Relaxed structures: Fddd TiGe2(111) on R3m NiS(11-20)

4 cells of TiGe2(111) on 6 of NiS(11-20), with [01-1] along [0001]; the film is strained by +3.8% and +1.6% in the plane and −1.0% along its normal. The learned potential PET-MAD placed the film on the substrate, for up to three pairs of terminations. DFT then relaxed up to 6 Å on each side of the interface, with the rest of the substrate held and the rest of the film rigid, and the same atoms of each slab alone.

The interface (48 Ge, 54 Ni, 54 S and 24 Ti atoms), relaxed in r2SCAN+rVV10:
180
Lattice="-6.2352 0 0 0 -16.4049 0 0 0 38.4" pbc="T T F"
S -6.178 -15.498 6.75
S -3.061 -15.498 6.75
S -4.1 -10.03 6.75
S -0.982 -10.03 6.75
S -5.139 -4.561 6.75
S -2.022 -4.561 6.75
Ni -5.696 -11.471 7.51
Ni -2.579 -11.471 7.51
Ni -3.618 -6.003 7.51
Ni -0.5 -6.003 7.51
Ni -4.657 -0.535 7.51
Ni -1.539 -0.535 7.51
Ni -4.541 -14.64 8.135
Ni -1.423 -14.64 8.135
Ni -5.58 -9.172 8.135
Ni -2.462 -9.172 8.135
Ni -3.502 -3.703 8.135
Ni -0.384 -3.703 8.135
S -4.158 -12.585 8.46
S -1.04 -12.585 8.46
S -5.197 -7.117 8.46
S -2.079 -7.117 8.46
S -3.119 -1.649 8.46
S -0.001 -1.649 8.46
S -4.671 -15.46 10.148
S -1.554 -15.46 10.148
S -5.711 -9.992 10.148
S -2.593 -9.992 10.148
S -3.632 -4.524 10.148
S -0.515 -4.524 10.148
Ni -4.19 -11.656 10.484
Ni -1.073 -11.656 10.484
Ni -5.229 -6.188 10.484
Ni -2.112 -6.188 10.484
Ni -3.151 -0.72 10.484
Ni -0.033 -0.72 10.484
Ni -3.121 -14.965 11.716
Ni -0.004 -14.965 11.716
S -5.789 -12.777 11.716
S -2.671 -12.777 11.716
Ni -4.16 -9.497 11.716
Ni -1.043 -9.497 11.716
S -3.71 -7.308 11.716
S -0.593 -7.308 11.716
Ni -5.199 -4.029 11.716
Ni -2.082 -4.029 11.716
S -4.75 -1.84 11.716
S -1.632 -1.84 11.716
Ni -4.16 -11.656 12.963
Ni -1.043 -11.656 12.963
Ni -5.199 -6.188 12.963
Ni -2.082 -6.188 12.963
Ni -3.121 -0.72 12.963
Ni -0.004 -0.72 12.963
S -4.75 -15.485 13.31
S -1.632 -15.485 13.31
S -5.789 -10.017 13.31
S -2.671 -10.017 13.31
S -3.71 -4.548 13.31
S -0.593 -4.548 13.31
S -5.744 -1.829 14.817
S -2.62 -1.798 14.829
S -0.59 -12.755 14.862
S -3.683 -12.73 14.864
S -4.762 -7.324 14.866
S -1.668 -7.33 14.861
Ni -5.168 -14.364 15.163
Ni -2.087 -14.363 15.227
Ni -0.05 -8.958 15.214
Ni -4.101 -3.44 15.168
Ni -1.033 -3.431 15.199
Ni -3.16 -8.913 15.34
S -0.564 -15.481 16.419
Ni -5.154 -12.197 16.413
S -4.823 -10.039 16.439
Ni -0.015 -6.74 16.375
S -5.79 -4.545 16.416
Ni -4.104 -1.278 16.375
Ni -0.952 -1.262 16.398
S -3.703 -15.488 16.532
Ni -2.047 -12.208 16.477
S -1.631 -9.991 16.515
Ni -3.103 -6.784 16.502
S -2.64 -4.552 16.473
Ni -5.216 -14.316 17.608
Ni -4.138 -3.396 17.616
Ni -6.227 -8.882 17.722
Ni -0.995 -3.37 17.71
Ni -2.005 -14.41 17.75
S -2.558 -1.721 17.944
S -0.471 -12.694 18.016
S -4.7 -7.218 18.026
S -5.631 -1.773 17.99
S -1.512 -7.083 18.071
S -3.588 -12.835 18.157
Ni -5.915 -5.503 18.752
Ni -2.994 -0.224 19.44
S -4.089 -4.492 19.54
S -1.084 -15.703 19.657
S -5.35 -9.919 19.765
Ni -5.424 -0.562 19.76
Ni -0.376 -11.708 19.948
Ni -3.974 -11.598 19.935
Ni -1.691 -8.408 19.889
Ni -2.235 -5.824 19.928
S -0.913 -3.952 19.94
Ge -3.895 -7.607 20.313
S -2.178 -10.496 20.423
S -4.331 -15.325 20.698
Ge -0.138 -6.486 20.85
Ge -3.562 -1.873 20.906
Ge -0.635 -13.678 21.098
Ge -3.278 -13.168 21.609
Ti -5.295 -3.693 21.716
Ge -0.095 -9.148 21.904
Ge -0.182 -1.166 21.855
Ti -2.229 -15.736 21.989
Ge -3.187 -5.179 21.996
Ti -5.307 -11.588 22.164
Ti -2.129 -7.558 22.242
Ti -2.058 -10.755 22.928
Ti -5.249 -14.871 22.973
Ti -5.208 -6.742 23.079
Ti -2.203 -2.613 23.065
Ge -4.113 -9.169 23.228
Ge -0.992 -5 23.279
Ge -4.242 -0.871 23.371
Ge -1.104 -13.137 23.535
Ge -4.143 -12.406 24.287
Ge -4.264 -4.15 24.299
Ge -1.106 -0.053 24.289
Ge -1.056 -8.318 24.416
Ge -3.19 -14.866 24.607
Ge -0.026 -10.764 24.665
Ge -3.148 -6.657 24.68
Ge -0.095 -2.538 24.655
Ge -3.191 -9.961 25.566
Ge -0.076 -5.835 25.581
Ge -3.196 -1.738 25.574
Ge -0.076 -14.076 25.659
Ti -2.12 -12.368 25.931
Ti -5.185 -8.264 25.897
Ti -2.12 -4.153 25.883
Ti -5.254 -0.092 25.895
Ti -2.108 -15.667 26.911
Ti -5.225 -11.566 26.911
Ti -2.108 -7.465 26.911
Ti -5.225 -3.363 26.911
Ge -4.19 -13.977 27.166
Ge -1.072 -9.876 27.166
Ge -4.19 -5.775 27.166
Ge -1.072 -1.674 27.166
Ge -1.056 -13.146 28.191
Ge -4.174 -9.045 28.191
Ge -1.056 -4.944 28.191
Ge -4.174 -0.843 28.191
Ge -0.036 -15.624 28.527
Ge -3.153 -11.523 28.527
Ge -0.036 -7.421 28.527
Ge -3.153 -3.32 28.527
Ge -3.088 -14.802 29.298
Ge -6.206 -10.7 29.298
Ge -3.088 -6.599 29.298
Ge -6.206 -2.498 29.298
Ti -5.189 -13.126 29.794
Ti -2.071 -9.025 29.794
Ti -5.189 -4.924 29.794
Ti -2.071 -0.822 29.794
Ti -2.07 -12.408 30.706
Ti -5.188 -8.306 30.706
Ti -2.07 -4.205 30.706
Ti -5.188 -0.104 30.706
Ge -0.84 -14.752 31.112
Ge -3.958 -10.651 31.112
Ge -0.84 -6.55 31.112
Ge -3.958 -2.448 31.112
Ge -3.521 -14.612 31.709
Ge -0.403 -10.511 31.709
Ge -3.521 -6.41 31.709
Ge -0.403 -2.309 31.709

The strained slab of Fddd TiGe2(111) alone (48 Ge and 24 Ti atoms), relaxed in r2SCAN+rVV10:
72
Lattice="-6.2352 0 0 0 -16.4049 0 0 0 24" pbc="T T F"
Ge -0.687 -13.32 6.666
Ge -3.806 -9.219 6.666
Ge -0.688 -5.118 6.666
Ge -3.806 -1.016 6.666
Ge -3.35 -13.192 7.25
Ge -0.233 -9.091 7.25
Ge -3.35 -4.989 7.251
Ge -0.233 -0.888 7.25
Ti -2.117 -15.547 7.704
Ti -5.235 -11.446 7.704
Ti -2.118 -7.345 7.704
Ti -5.235 -3.244 7.704
Ti -5.246 -14.857 8.635
Ti -2.128 -10.756 8.635
Ti -5.245 -6.654 8.635
Ti -2.128 -2.553 8.635
Ge -1.117 -13.162 9.075
Ge -4.234 -9.061 9.075
Ge -1.116 -4.959 9.075
Ge -4.234 -0.859 9.075
Ge -4.14 -12.41 9.857
Ge -1.022 -8.309 9.857
Ge -4.139 -4.207 9.857
Ge -1.022 -0.106 9.857
Ge -3.11 -14.847 10.211
Ge -6.227 -10.746 10.211
Ge -3.109 -6.644 10.211
Ge -6.227 -2.543 10.212
Ge -0.019 -14.026 11.215
Ge -3.137 -9.925 11.216
Ge -0.02 -5.824 11.216
Ge -3.137 -1.722 11.216
Ti -2.083 -12.321 11.499
Ti -5.2 -8.22 11.499
Ti -2.083 -4.119 11.499
Ti -5.2 -0.018 11.499
Ti -2.058 -15.6 12.514
Ti -5.176 -11.499 12.514
Ti -2.058 -7.398 12.514
Ti -5.176 -3.297 12.514
Ge -4.141 -13.911 12.769
Ge -1.023 -9.809 12.769
Ge -4.141 -5.708 12.769
Ge -1.023 -1.607 12.769
Ge -1.007 -13.08 13.794
Ge -4.124 -8.978 13.794
Ge -1.007 -4.877 13.794
Ge -4.124 -0.776 13.794
Ge -6.221 -15.557 14.13
Ge -3.104 -11.456 14.13
Ge -6.221 -7.355 14.13
Ge -3.104 -3.253 14.13
Ge -3.039 -14.735 14.901
Ge -6.157 -10.634 14.901
Ge -3.039 -6.533 14.901
Ge -6.157 -2.431 14.901
Ti -5.139 -13.059 15.397
Ti -2.022 -8.958 15.397
Ti -5.139 -4.857 15.397
Ti -2.022 -0.756 15.397
Ti -2.02 -12.341 16.309
Ti -5.138 -8.24 16.309
Ti -2.02 -4.139 16.309
Ti -5.138 -0.037 16.309
Ge -0.791 -14.685 16.715
Ge -3.908 -10.584 16.715
Ge -0.791 -6.483 16.715
Ge -3.908 -2.382 16.715
Ge -3.471 -14.546 17.312
Ge -0.354 -10.444 17.312
Ge -3.471 -6.343 17.312
Ge -0.354 -2.242 17.312

The interface (48 Ge, 54 Ni, 54 S and 24 Ti atoms), relaxed in r2SCAN+rVV10:
180
Lattice="-6.2352 0 0 0 -16.4049 0 0 0 38.4" pbc="T T F"
S -5.127 -15.729 6.776
S -2.009 -15.729 6.776
S -6.166 -10.261 6.776
S -3.049 -10.261 6.776
S -4.088 -4.793 6.776
S -0.97 -4.793 6.776
Ni -4.642 -11.698 7.409
Ni -1.525 -11.698 7.409
Ni -5.681 -6.23 7.409
Ni -2.564 -6.23 7.409
Ni -3.603 -0.761 7.409
Ni -0.485 -0.761 7.409
S -6.217 -12.871 8.329
S -3.1 -12.871 8.329
S -4.139 -7.402 8.329
S -1.021 -7.402 8.329
S -5.178 -1.934 8.329
S -2.06 -1.934 8.329
Ni -3.238 -15.025 8.532
Ni -0.121 -15.025 8.532
Ni -4.278 -9.557 8.532
Ni -1.16 -9.557 8.532
Ni -5.317 -4.088 8.532
Ni -2.199 -4.088 8.532
Ni -4.148 -11.604 9.874
Ni -1.03 -11.604 9.874
Ni -5.187 -6.136 9.874
Ni -2.069 -6.136 9.874
Ni -6.226 -0.667 9.874
Ni -3.109 -0.667 9.874
S -4.776 -15.459 10.095
S -1.658 -15.459 10.095
S -5.815 -9.99 10.095
S -2.697 -9.99 10.095
S -3.736 -4.522 10.095
S -0.619 -4.522 10.095
S -3.71 -12.751 11.678
S -0.593 -12.751 11.678
S -4.75 -7.282 11.678
S -1.632 -7.282 11.678
S -5.789 -1.814 11.678
S -2.671 -1.814 11.678
Ni -5.199 -14.39 12.025
Ni -2.082 -14.39 12.025
Ni -3.121 -8.922 12.025
Ni -0.004 -8.922 12.025
Ni -4.16 -3.454 12.025
Ni -1.043 -3.454 12.025
S -3.71 -15.511 13.272
S -0.593 -15.511 13.272
Ni -5.199 -12.231 13.272
Ni -2.082 -12.231 13.272
S -4.75 -10.042 13.272
S -1.632 -10.042 13.272
Ni -3.121 -6.763 13.272
Ni -0.004 -6.763 13.272
S -5.789 -4.574 13.272
S -2.671 -4.574 13.272
Ni -4.16 -1.295 13.272
Ni -1.043 -1.295 13.272
Ni -5.199 -14.39 14.518
Ni -2.082 -14.39 14.518
Ni -3.121 -8.922 14.518
Ni -0.004 -8.922 14.518
Ni -4.16 -3.454 14.518
Ni -1.043 -3.454 14.518
S -1.637 -7.276 14.842
S -5.784 -1.809 14.805
S -3.715 -12.738 14.894
S -0.589 -12.736 14.894
S -4.723 -7.3 14.861
S -2.68 -1.809 14.856
S -4.772 -15.456 16.419
S -1.69 -15.476 16.392
S -2.695 -10.056 16.436
S -0.639 -4.592 16.367
S -3.72 -4.507 16.45
S -5.771 -10.001 16.57
Ni -0.066 -0.677 16.612
Ni -5.113 -6.179 16.718
Ni -2.167 -6.143 16.701
Ni -3.227 -0.684 16.782
Ni -4.212 -11.622 16.87
Ni -1.06 -11.618 16.859
S -0.589 -7.317 17.737
S -4.914 -1.845 17.829
S -1.662 -1.799 17.796
Ni -0.051 -14.937 17.944
Ni -5.277 -3.996 17.862
Ni -3.201 -15.019 18.036
Ni -2.01 -3.977 18.019
S -5.843 -12.761 18.072
S -2.743 -12.791 18.088
Ni -1.03 -9.449 18.113
Ni -4.11 -9.436 18.167
S -3.648 -7.256 18.198
Ni -0.096 -0.683 19.023
Ni -1.873 -6.279 19.19
Ni -5.333 -6.245 19.2
S -1.637 -15.427 19.522
Ni -1.173 -11.8 19.462
Ni -4.164 -11.745 19.46
S -0.434 -4.609 19.511
S -4.862 -15.583 19.657
S -2.572 -10.032 19.7
Ni -2.442 -1.128 19.844
Ge -5.739 -8.648 19.909
S -3.274 -3.216 19.868
Ge -3.574 -5.772 20.68
S -5.803 -10.929 20.753
Ge -0.398 -1.687 21.003
Ge -1.145 -13.536 21.097
Ge -3.854 -13.36 21.079
Ge -3.655 -0.461 21.831
Ti -2.705 -10.997 21.898
Ge -3.689 -8.526 21.918
Ge -0.644 -4.496 21.893
Ti -5.67 -6.902 21.982
Ti -5.56 -15.15 22.063
Ti -2.666 -2.857 22.096
Ti -5.656 -10.176 23.01
Ge -1.407 -8.511 23.019
Ti -2.595 -6.139 23.062
Ti -2.64 -14.391 23.164
Ge -4.614 -4.43 23.151
Ti -5.663 -2.023 23.207
Ge -1.438 -0.291 23.198
Ge -4.795 -12.665 23.315
Ge -1.471 -11.855 24.069
Ge -4.639 -7.741 24.293
Ge -4.634 -15.93 24.352
Ge -1.536 -3.624 24.359
Ge -0.472 -14.272 24.604
Ge -3.599 -10.271 24.59
Ge -0.484 -6.126 24.607
Ge -3.577 -1.976 24.668
Ge -3.633 -13.4 25.523
Ge -0.575 -9.368 25.468
Ge -3.651 -5.248 25.515
Ge -0.545 -1.134 25.542
Ti -2.537 -7.653 25.837
Ti -2.538 -15.847 25.888
Ti -5.703 -11.751 25.853
Ti -5.663 -3.568 25.872
Ti -5.667 -15.067 26.87
Ti -2.55 -10.966 26.87
Ti -5.667 -6.865 26.87
Ti -2.55 -2.763 26.87
Ge -1.514 -13.377 27.124
Ge -4.632 -9.276 27.124
Ge -1.514 -5.175 27.124
Ge -4.632 -1.074 27.124
Ge -4.616 -12.546 28.15
Ge -1.498 -8.445 28.15
Ge -4.616 -4.344 28.15
Ge -1.498 -0.243 28.15
Ge -3.595 -15.024 28.486
Ge -0.478 -10.922 28.486
Ge -3.595 -6.821 28.486
Ge -0.478 -2.72 28.486
Ge -0.413 -14.202 29.256
Ge -3.53 -10.101 29.256
Ge -0.413 -5.999 29.256
Ge -3.53 -1.898 29.256
Ti -2.513 -12.526 29.752
Ti -5.631 -8.425 29.752
Ti -2.513 -4.324 29.752
Ti -5.631 -0.222 29.752
Ti -2.512 -15.909 30.665
Ti -5.63 -11.808 30.665
Ti -2.512 -7.706 30.665
Ti -5.63 -3.605 30.665
Ge -4.4 -14.152 31.07
Ge -1.282 -10.051 31.07
Ge -4.4 -5.949 31.07
Ge -1.282 -1.848 31.07
Ge -0.845 -14.012 31.668
Ge -3.963 -9.911 31.668
Ge -0.845 -5.81 31.668
Ge -3.963 -1.709 31.668

The interface (48 Ge, 54 Ni, 54 S and 24 Ti atoms), relaxed in r2SCAN+rVV10:
180
Lattice="-6.2352 0 0 0 -16.4049 0 0 0 38.4" pbc="T T F"
S -4.47 -12.779 6.789
S -1.353 -12.779 6.789
S -5.509 -7.311 6.789
S -2.392 -7.311 6.789
S -3.431 -1.843 6.789
S -0.313 -1.843 6.789
Ni -6.057 -14.095 7.442
Ni -2.939 -14.095 7.442
Ni -3.978 -8.627 7.442
Ni -0.861 -8.627 7.442
Ni -5.018 -3.159 7.442
Ni -1.9 -3.159 7.442
S -4.542 -15.447 8.342
S -1.425 -15.447 8.342
S -5.582 -9.979 8.342
S -2.464 -9.979 8.342
S -3.503 -4.511 8.342
S -0.386 -4.511 8.342
Ni -4.292 -11.762 8.758
Ni -1.174 -11.762 8.758
Ni -5.331 -6.294 8.758
Ni -2.213 -6.294 8.758
Ni -3.253 -0.826 8.758
Ni -0.135 -0.826 8.758
Ni -6.175 -14.979 10.005
Ni -3.057 -14.979 10.005
S -5.87 -12.779 10.041
S -2.753 -12.779 10.041
Ni -4.096 -9.51 10.005
Ni -0.979 -9.51 10.005
S -3.792 -7.311 10.041
S -0.674 -7.311 10.041
Ni -5.136 -4.042 10.005
Ni -2.018 -4.042 10.005
S -4.831 -1.842 10.041
S -1.714 -1.842 10.041
Ni -4.197 -11.644 11.253
Ni -1.079 -11.644 11.253
Ni -5.236 -6.175 11.253
Ni -2.119 -6.175 11.253
Ni -3.158 -0.707 11.253
Ni -0.04 -0.707 11.253
S -4.75 -15.485 11.602
S -1.632 -15.485 11.602
S -5.789 -10.017 11.602
S -2.671 -10.017 11.602
S -3.71 -4.548 11.602
S -0.593 -4.548 11.602
S -3.71 -12.751 13.151
S -0.593 -12.751 13.151
S -4.75 -7.282 13.151
S -1.632 -7.282 13.151
S -5.789 -1.814 13.151
S -2.671 -1.814 13.151
Ni -5.199 -14.39 13.498
Ni -2.082 -14.39 13.498
Ni -3.121 -8.922 13.498
Ni -0.004 -8.922 13.498
Ni -4.16 -3.454 13.498
Ni -1.043 -3.454 13.498
Ni -5.203 -12.224 14.749
S -4.748 -10.031 14.748
S -5.767 -4.574 14.727
Ni -4.177 -1.284 14.726
Ni -1.066 -1.288 14.707
S -3.753 -15.492 14.755
S -0.614 -15.492 14.75
Ni -2.083 -12.215 14.758
S -1.646 -10.027 14.764
Ni -6.218 -6.761 14.754
Ni -3.118 -6.769 14.753
S -2.67 -4.575 14.76
Ni -5.235 -14.35 16.022
Ni -2.156 -14.362 15.955
Ni -0.019 -8.904 15.983
Ni -4.165 -3.455 15.988
Ni -1.017 -3.446 15.963
Ni -3.116 -8.907 16.053
S -3.708 -12.707 16.345
S -5.815 -1.753 16.282
S -2.689 -1.815 16.298
S -0.621 -12.77 16.386
S -4.713 -7.294 16.381
S -1.629 -7.256 16.351
S -1.888 -15.513 17.782
S -5.914 -10.138 17.787
S -0.522 -4.591 17.794
S -4.934 -15.374 17.998
S -3.657 -4.487 18
S -2.697 -9.93 18.068
Ni -3.36 -0.627 18.125
Ni -1.189 -11.605 18.297
Ni -5.097 -6.134 18.292
Ni -2.063 -6.108 18.277
Ni -0.234 -0.508 18.311
Ni -4.24 -11.366 18.632
S -4.925 -1.853 19.067
Ni -3.25 -14.77 19.303
S -0.453 -7.252 19.338
Ni -1.88 -3.879 19.324
S -1.815 -1.747 19.296
Ni -5.338 -3.942 19.36
Ni -0.802 -9.399 19.497
S -5.881 -12.616 19.595
S -2.699 -12.611 19.569
S -3.619 -7.112 19.631
Ni -3.226 -9.152 20.046
Ni -5.568 -14.847 20.213
Ge -5.15 -9.994 20.736
Ge -1.578 -14.933 20.793
Ge -1.576 -5.621 20.794
Ge -5.394 -0.78 21.005
Ge -4.938 -4.891 21.539
Ge -2.025 -1.017 21.541
Ti -0.683 -11.583 21.704
Ge -1.688 -9.071 21.775
Ge -4.889 -13.211 21.91
Ti -0.652 -3.187 21.889
Ti -3.684 -7.201 21.998
Ti -3.733 -15.516 22.134
Ti -3.813 -10.52 22.988
Ti -3.848 -2.296 23.041
Ti -0.639 -14.653 23.113
Ge -2.619 -12.925 23.055
Ti -0.727 -6.457 23.069
Ge -2.758 -4.676 23.107
Ge -5.749 -8.729 23.167
Ge -5.893 -0.627 23.497
Ge -5.815 -3.977 24.143
Ge -5.884 -12.06 24.213
Ge -2.68 -16.252 24.295
Ge -2.719 -8.036 24.253
Ge -4.753 -14.582 24.601
Ge -1.739 -10.488 24.596
Ge -4.796 -6.386 24.575
Ge -1.707 -2.351 24.564
Ge -1.736 -13.724 25.478
Ge -4.856 -9.654 25.482
Ge -1.736 -5.534 25.484
Ge -4.857 -1.5 25.597
Ti -3.759 -12.055 25.796
Ti -0.63 -7.973 25.799
Ti -3.774 -3.882 25.814
Ti -0.641 -16.154 25.882
Ti -3.758 -15.375 26.838
Ti -0.64 -11.274 26.838
Ti -3.758 -7.172 26.838
Ti -0.64 -3.071 26.838
Ge -5.84 -13.685 27.093
Ge -2.723 -9.584 27.093
Ge -5.84 -5.483 27.093
Ge -2.723 -1.381 27.093
Ge -2.707 -12.854 28.118
Ge -5.824 -8.753 28.118
Ge -2.707 -4.652 28.118
Ge -5.824 -0.55 28.118
Ge -1.686 -15.331 28.454
Ge -4.804 -11.23 28.454
Ge -1.686 -7.129 28.454
Ge -4.804 -3.028 28.454
Ge -4.739 -14.509 29.225
Ge -1.621 -10.408 29.225
Ge -4.739 -6.307 29.225
Ge -1.621 -2.206 29.225
Ti -0.604 -12.834 29.721
Ti -3.722 -8.733 29.721
Ti -0.604 -4.631 29.721
Ti -3.722 -0.53 29.721
Ti -0.603 -16.217 30.633
Ti -3.72 -12.115 30.633
Ti -0.603 -8.014 30.633
Ti -3.72 -3.913 30.633
Ge -2.491 -14.46 31.039
Ge -5.608 -10.358 31.039
Ge -2.491 -6.257 31.039
Ge -5.608 -2.156 31.039
Ge -5.171 -14.32 31.636
Ge -2.054 -10.219 31.636
Ge -5.171 -6.117 31.636
Ge -2.054 -2.016 31.636
